Relaxed structures from a DFT study of a stack of amorphous SiO2 on amorphous InGaZnO4 (model 2)

They can include metastable forms and reference structures, such as a clean host or a free molecule. Learned potentials proposed many of the starting structures, and made any amorphous part.

A periodic cell (Ga20In20O150Si35Zn20), relaxed in r2SCAN:
245
Lattice="11 0 0 0 11 0 0 0 26.7144" pbc="T T T"
In 8.398 5.783 0.095
In 10.992 9.032 0.071
Zn 9.025 1.156 0.238
O 6.986 1.447 0.157
O 3.52 9.052 0.155
O 7.247 3.949 0.537
Zn 10.724 3.514 0.619
O 6.707 6.908 0.746
O 6.799 9.485 0.91
Zn 5.899 0.176 1
O 9.744 10.543 0.998
Ga 2.542 10.519 1.112
Zn 2.66 7.561 1.244
O 9.728 7.807 1.298
Zn 2.351 2.548 1.729
O 3.955 6.24 1.691
O 4.227 0.046 1.801
O 9.536 2.406 1.791
O 1.438 9.174 1.818
O 1.016 4.071 2.019
O 9.074 5.326 2.098
O 1.623 0.847 2.163
In 8.487 9.229 2.272
Zn 10.7 6.557 2.362
Zn 10.562 0.726 2.452
In 7.889 3.434 2.588
In 5.717 6.659 2.595
O 1.483 6.832 2.944
O 3.534 3.326 2.962
In 2.834 5.242 3.19
O 6.597 1.996 3.36
O 7.464 7.64 3.459
Ga 4.558 10.26 3.47
O 8.932 10.818 3.544
O 6.746 5.065 3.644
Ga 1.622 8.587 3.643
O 3.528 8.753 3.71
In 0.054 3.609 3.799
Ga 8.485 5.982 3.841
O 6.36 10.188 3.759
Zn 4.812 2.393 4.021
Zn 1.912 0.83 4.27
O 0.156 1.638 4.252
Ga 7.354 0.667 4.434
O 9.138 4.068 4.406
O 4.431 6.256 4.418
O 10.061 6.736 4.428
O 3.854 0.626 4.494
O 0.91 10.013 4.62
O 1.535 4.64 5.078
Zn 6.878 8.68 5.117
Zn 10.079 0.095 5.154
Ga 5.723 5.141 5.331
Ga 3.712 7.715 5.457
O 1.785 7.777 5.546
O 4.559 3.643 5.595
O 8.625 1.346 5.652
O 5.024 9.013 5.966
Ga 2.758 3.617 6.133
In 0.24 6.333 6.122
O 6.642 6.731 6.124
O 8.301 9.571 6.101
O 6.169 0.964 6.232
O 2.354 1.799 6.282
In 9.027 3.247 6.415
O 7.034 4.223 6.408
In 4.295 0.075 6.513
Ga 1.081 9.48 6.465
O 10.976 10.97 6.934
O 3.97 6.672 7.031
O 9.544 5.308 7.124
Zn 7.852 0.388 7.29
Zn 6.143 2.687 7.264
Ga 7.727 5.793 7.323
O 2.683 9.884 7.262
Ga 0.881 1.483 7.414
O 10.881 3.02 7.417
O 10.86 8.318 7.441
Zn 5.562 7.746 7.491
Ga 9.04 8.838 7.578
O 2.798 4.113 7.894
O 8.035 2.271 8.132
O 1.059 6.095 8.181
Ga 2.962 5.951 8.361
O 8.194 7.401 8.357
O 4.414 0.618 8.585
Zn 10.991 4.505 8.67
O 8.362 10.125 8.785
Zn 3.331 2.501 8.86
O 5.394 3.064 8.999
O 1.658 1.43 9.088
O 7.18 5.243 9.068
O 5.409 8.734 9.055
Ga 0.651 7.814 9.223
In 3.532 9.712 9.17
O 2.563 7.746 9.546
Ga 8.592 2.699 9.811
O 4.152 5.749 9.812
Ga 8.703 6.173 9.815
Ga 5.642 4.644 9.917
O 0.489 9.572 10.03
Zn 9.824 10.575 10.017
O 9.484 4.383 10.149
O 9.952 1.508 10.171
O 10.321 7.064 10.236
In 7.028 8.95 10.295
In 5.269 1.342 10.422
Ga 0.686 1.994 10.517
O 3.679 2.636 10.841
O 1.037 3.813 10.834
O 7.345 2.156 11.1
Ga 3.689 7.083 11.127
O 3.485 10.591 11.056
O 7.873 7.125 11.178
O 6.089 10.625 11.309
O 8.725 9.741 11.522
Ga 2.737 3.915 11.655
O 5.899 4.741 11.749
In 1.56 10.114 11.733
Zn 10.575 4.678 11.909
O 5.293 7.865 11.865
O 0.906 1.102 12.097
O 2.976 5.686 12.236
In 9.655 7.949 12.244
O 2.698 8.267 12.276
In 7.63 0.401 12.437
Zn 6.921 3.392 12.669
In 6.682 6.416 12.769
In 4.393 9.647 12.753
O 10.772 6.302 12.853
Zn 1.462 7.042 13.166
O 0.297 9.068 13.294
O 2.603 3.412 13.427
O 6.185 1.837 13.484
O 8.08 4.74 13.527
O 10.342 3.469 13.607
O 8.989 0.732 13.848
O 8.161 7.585 13.83
O 2.441 10.493 13.794
In 0.954 2.104 13.886
O 5.606 10.474 14.188
In 3.468 5.077 14.259
O 5.282 6.218 14.411
Si 1.136 9.856 14.477
Si 9.175 4.104 14.572
Si 5.616 0.99 14.755
O 0.171 0.072 14.998
O 2.17 6.5 15.077
Si 9.528 10.991 15.144
O 4.16 1.534 15.232
O 8.965 9.504 15.337
O 8.298 3.037 15.429
Si 8.167 8.113 15.357
O 4.026 8.237 15.61
O 1.641 2.474 15.732
Si 5.3 7.237 15.707
O 1.434 8.914 15.749
O 9.853 5.022 15.75
O 6.601 8.15 15.803
O 6.603 1.151 16.047
Si 2.52 7.766 16.047
Si 3.168 2.414 16.135
O 3.883 3.986 16.153
O 9.196 0.798 16.495
Si 7.988 1.866 16.492
O 8.87 7.243 16.506
O 5.093 6.225 16.957
Si 9.398 5.839 17.079
Si 4.651 4.747 17.428
O 2.549 7.515 17.629
O 3.175 1.954 17.671
O 5.917 3.892 17.864
O 8.233 5.074 17.904
O 7.976 2.429 18.005
O 10.556 6.167 18.161
O 0.755 0.781 18.408
Si 7.4 3.839 18.52
O 3.632 4.833 18.651
Si 2.026 1.772 18.787
Si 2.575 7.918 19.196
O 1.402 3.185 19.262
O 9.873 9.775 19.261
O 2.992 9.455 19.457
Si 10.861 0.053 19.565
Si 10.855 6.546 19.717
O 1.128 7.532 19.778
O 2.899 1.082 19.968
O 3.647 7.043 20.011
O 7.37 3.874 20.13
Si 3.797 5.451 20.149
O 9.931 1.137 20.354
O 9.688 7.425 20.44
O 0.127 5.146 20.508
Si 2.565 10.605 20.528
Si 9.294 8.99 20.608
O 0.967 10.511 20.633
Si 1.261 3.989 20.662
O 5.259 5.239 20.727
O 2.656 4.737 21.034
O 7.702 9.054 20.97
Si 6.494 4.447 21.372
Si 9.399 0.593 21.797
O 0.991 2.864 21.791
O 9.828 9.981 21.839
O 7.777 0.543 21.897
O 3.202 10.483 21.978
O 5.868 3.244 22.249
Si 7.246 10.018 22.228
O 7.342 5.47 22.257
O 5.656 9.88 22.325
O 10.043 1.519 22.948
Si 4.404 10.611 23.026
Si 0.466 2.266 23.19
O 4.876 1.107 23.394
O 9.62 4.989 23.408
O 8.809 7.406 23.37
Si 8.258 5.879 23.525
Si 5.31 2.636 23.619
O 7.849 9.739 23.716
O 1.387 1.218 24.035
O 3.956 3.373 24.187
O 0.477 3.485 24.235
O 0.939 6.012 24.288
Si 8.871 8.666 24.389
O 3.886 9.917 24.378
Si 10.777 4.898 24.506
O 6.465 2.826 24.753
O 3.215 7.354 24.813
O 10.312 9.165 24.844
O 7.553 5.635 24.928
Si 2.054 6.38 25.402
Si 3.998 8.664 25.382
O 5.581 8.329 25.458
Si 1.21 1.269 25.663
Si 3.466 3.529 25.721
O 8.159 8.184 25.795
O 2.754 4.964 25.921
O 10.232 4.911 26.055
O 10.79 1.834 26.201
O 2.385 2.366 26.257
O 1.537 10.81 26.269
Si 6.373 2.909 26.375
O 1.299 7.152 26.604
Si 6.738 8.255 26.554
O 4.766 3.182 26.671

A periodic cell (Ga20In20O150Si35Zn20), relaxed in HSE06:
245
Lattice="11 0 0 0 11 0 0 0 26.7144" pbc="T T T"
O 6.948 1.401 0.129
In 8.341 5.686 0.051
In 10.998 9.042 0.08
O 3.531 9.069 0.126
Zn 9.009 1.145 0.207
O 7.223 3.893 0.529
Zn 10.703 3.51 0.623
O 6.722 6.869 0.736
Zn 5.875 0.097 0.941
O 6.819 9.437 0.912
O 9.748 10.555 0.986
Ga 2.545 10.539 1.107
Zn 2.683 7.581 1.23
O 9.784 7.863 1.353
O 9.492 2.393 1.748
Zn 2.332 2.586 1.733
O 3.983 6.274 1.715
O 4.231 0.028 1.804
O 1.468 9.185 1.811
O 0.975 4.082 2.033
O 9.051 5.331 2.058
O 1.635 0.869 2.155
Zn 10.725 6.538 2.334
In 8.514 9.239 2.272
Zn 10.556 0.758 2.43
In 7.899 3.431 2.595
In 5.747 6.665 2.597
O 1.507 6.843 2.942
O 3.51 3.36 2.976
In 2.867 5.282 3.208
O 6.601 2.03 3.395
O 7.474 7.649 3.455
Ga 4.556 10.28 3.486
O 8.927 10.825 3.538
O 6.762 5.08 3.646
Ga 1.637 8.6 3.638
O 3.532 8.776 3.734
In 0.09 3.636 3.844
Ga 8.499 5.988 3.804
O 6.353 10.204 3.778
Zn 4.801 2.417 4.025
O 0.155 1.657 4.225
Zn 1.909 0.835 4.266
Ga 7.358 0.676 4.425
O 9.153 4.059 4.377
O 4.449 6.281 4.425
O 10.082 6.699 4.407
O 3.856 0.64 4.513
O 0.919 10.02 4.616
Zn 10.086 0.118 5.144
O 1.548 4.668 5.09
Zn 6.882 8.692 5.12
Ga 5.739 5.158 5.331
Ga 3.715 7.734 5.465
O 1.785 7.797 5.546
O 8.617 1.349 5.648
O 4.563 3.68 5.591
O 5.028 9.025 5.98
Ga 2.772 3.647 6.144
In 0.249 6.364 6.112
O 6.636 6.731 6.14
O 8.305 9.574 6.11
O 6.164 0.975 6.26
O 2.345 1.841 6.277
In 9.011 3.25 6.39
O 7.046 4.231 6.408
In 4.309 0.077 6.528
Ga 1.094 9.503 6.465
O 10.999 10.996 6.916
O 3.949 6.704 7.043
O 9.546 5.32 7.088
Zn 7.853 0.391 7.288
Zn 6.157 2.7 7.281
Ga 7.735 5.8 7.323
O 2.694 9.9 7.272
Ga 0.881 1.516 7.407
O 10.858 3.033 7.381
O 10.868 8.346 7.444
Zn 5.551 7.752 7.501
Ga 9.046 8.844 7.582
O 2.811 4.141 7.901
O 8.046 2.283 8.135
O 1.044 6.111 8.17
O 8.213 7.399 8.344
Ga 2.949 5.976 8.373
O 4.403 0.628 8.601
Zn 10.92 4.544 8.602
O 8.366 10.123 8.79
Zn 3.319 2.529 8.883
O 5.4 3.083 9.011
O 1.636 1.484 9.086
O 7.171 5.271 9.066
O 5.416 8.749 9.065
Ga 0.64 7.83 9.229
In 3.541 9.712 9.178
O 2.548 7.751 9.551
Ga 8.596 2.707 9.814
O 4.15 5.772 9.819
Ga 8.686 6.199 9.823
Ga 5.639 4.669 9.92
O 0.48 9.581 10.049
Zn 9.815 10.584 10.034
O 9.48 4.401 10.131
O 9.949 1.518 10.191
O 10.3 7.091 10.235
In 7.025 8.983 10.299
In 5.282 1.365 10.407
Ga 0.679 1.997 10.541
O 3.701 2.648 10.859
O 1.039 3.791 10.91
O 7.35 2.166 11.104
Ga 3.671 7.077 11.148
O 3.463 10.559 11.062
O 7.85 7.153 11.18
O 6.084 10.654 11.293
O 8.703 9.749 11.531
Ga 2.739 3.897 11.694
O 5.922 4.763 11.746
In 1.548 10.105 11.746
Zn 10.569 4.679 11.919
O 5.265 7.869 11.889
O 0.911 1.095 12.115
In 9.632 7.959 12.248
O 2.984 5.67 12.257
O 2.674 8.255 12.283
In 7.611 0.412 12.439
Zn 6.912 3.4 12.679
O 10.748 6.318 12.836
In 6.665 6.434 12.772
In 4.365 9.642 12.754
Zn 1.437 7.043 13.187
O 0.284 9.062 13.301
O 6.187 1.835 13.492
O 2.617 3.412 13.466
O 10.335 3.454 13.62
O 8.072 4.725 13.563
O 8.141 7.583 13.834
O 2.424 10.475 13.798
O 8.944 0.672 13.875
In 0.956 2.113 13.892
O 5.574 10.478 14.17
In 3.462 5.087 14.279
O 5.274 6.217 14.422
Si 1.12 9.849 14.483
Si 9.17 4.08 14.591
Si 5.608 0.984 14.751
O 0.151 0.058 15.003
O 2.164 6.503 15.081
O 4.162 1.54 15.236
Si 9.514 10.952 15.163
O 8.311 3.002 15.449
Si 8.155 8.087 15.369
O 8.986 9.455 15.371
O 4.021 8.229 15.621
O 1.641 2.446 15.738
Si 5.293 7.232 15.717
O 9.859 4.99 15.765
O 6.591 8.148 15.811
O 1.428 8.908 15.751
O 6.594 1.125 16.042
Si 3.166 2.409 16.138
Si 2.515 7.765 16.051
O 3.869 3.986 16.163
O 9.175 0.754 16.513
Si 7.977 1.829 16.498
O 8.828 7.187 16.506
O 5.087 6.217 16.961
Si 9.396 5.807 17.087
Si 4.652 4.738 17.43
O 2.542 7.504 17.627
O 3.18 1.948 17.672
O 5.925 3.887 17.84
O 8.258 5.025 17.925
O 7.95 2.388 18.011
O 10.553 6.168 18.157
O 0.768 0.778 18.414
Si 7.395 3.805 18.517
O 3.652 4.823 18.665
Si 2.039 1.763 18.79
Si 2.578 7.909 19.19
O 1.42 3.175 19.27
O 9.889 9.773 19.255
O 2.994 9.445 19.44
Si 10.875 0.047 19.565
Si 10.86 6.54 19.71
O 1.136 7.519 19.774
O 2.915 1.066 19.963
O 3.652 7.041 20.006
O 7.342 3.843 20.123
Si 3.803 5.453 20.156
O 9.943 1.129 20.349
O 9.702 7.426 20.433
O 0.133 5.139 20.494
Si 2.577 10.59 20.515
Si 9.31 8.989 20.597
O 0.981 10.504 20.628
Si 1.269 3.989 20.66
O 5.258 5.248 20.746
O 2.657 4.745 21.034
O 7.721 9.052 20.958
Si 6.492 4.44 21.366
Si 9.414 0.587 21.789
O 0.996 2.873 21.793
O 9.841 9.977 21.827
O 7.796 0.534 21.897
O 3.223 10.449 21.958
O 7.368 5.46 22.222
Si 7.274 10.008 22.221
O 5.868 3.248 22.252
O 5.684 9.877 22.311
O 10.053 1.517 22.936
Si 4.424 10.597 23.001
Si 0.469 2.271 23.185
O 4.867 1.101 23.358
O 9.626 4.987 23.402
O 8.815 7.391 23.366
Si 8.262 5.868 23.5
Si 5.3 2.624 23.606
O 7.871 9.72 23.709
O 1.387 1.226 24.032
O 3.949 3.358 24.175
O 0.472 3.486 24.231
O 0.94 6.007 24.294
Si 8.883 8.644 24.389
O 3.926 9.902 24.357
Si 10.777 4.898 24.504
O 6.447 2.796 24.746
O 3.221 7.356 24.795
O 7.531 5.61 24.884
O 10.316 9.141 24.857
Si 2.065 6.384 25.392
Si 4.014 8.657 25.366
O 5.591 8.304 25.469
Si 1.206 1.284 25.657
Si 3.461 3.528 25.703
O 8.171 8.148 25.788
O 2.777 4.973 25.903
O 10.213 4.908 26.043
O 10.786 1.839 26.188
O 2.369 2.388 26.248
O 1.544 10.831 26.267
Si 6.346 2.861 26.365
O 1.322 7.154 26.598
Si 6.756 8.216 26.55
O 4.75 3.162 26.656
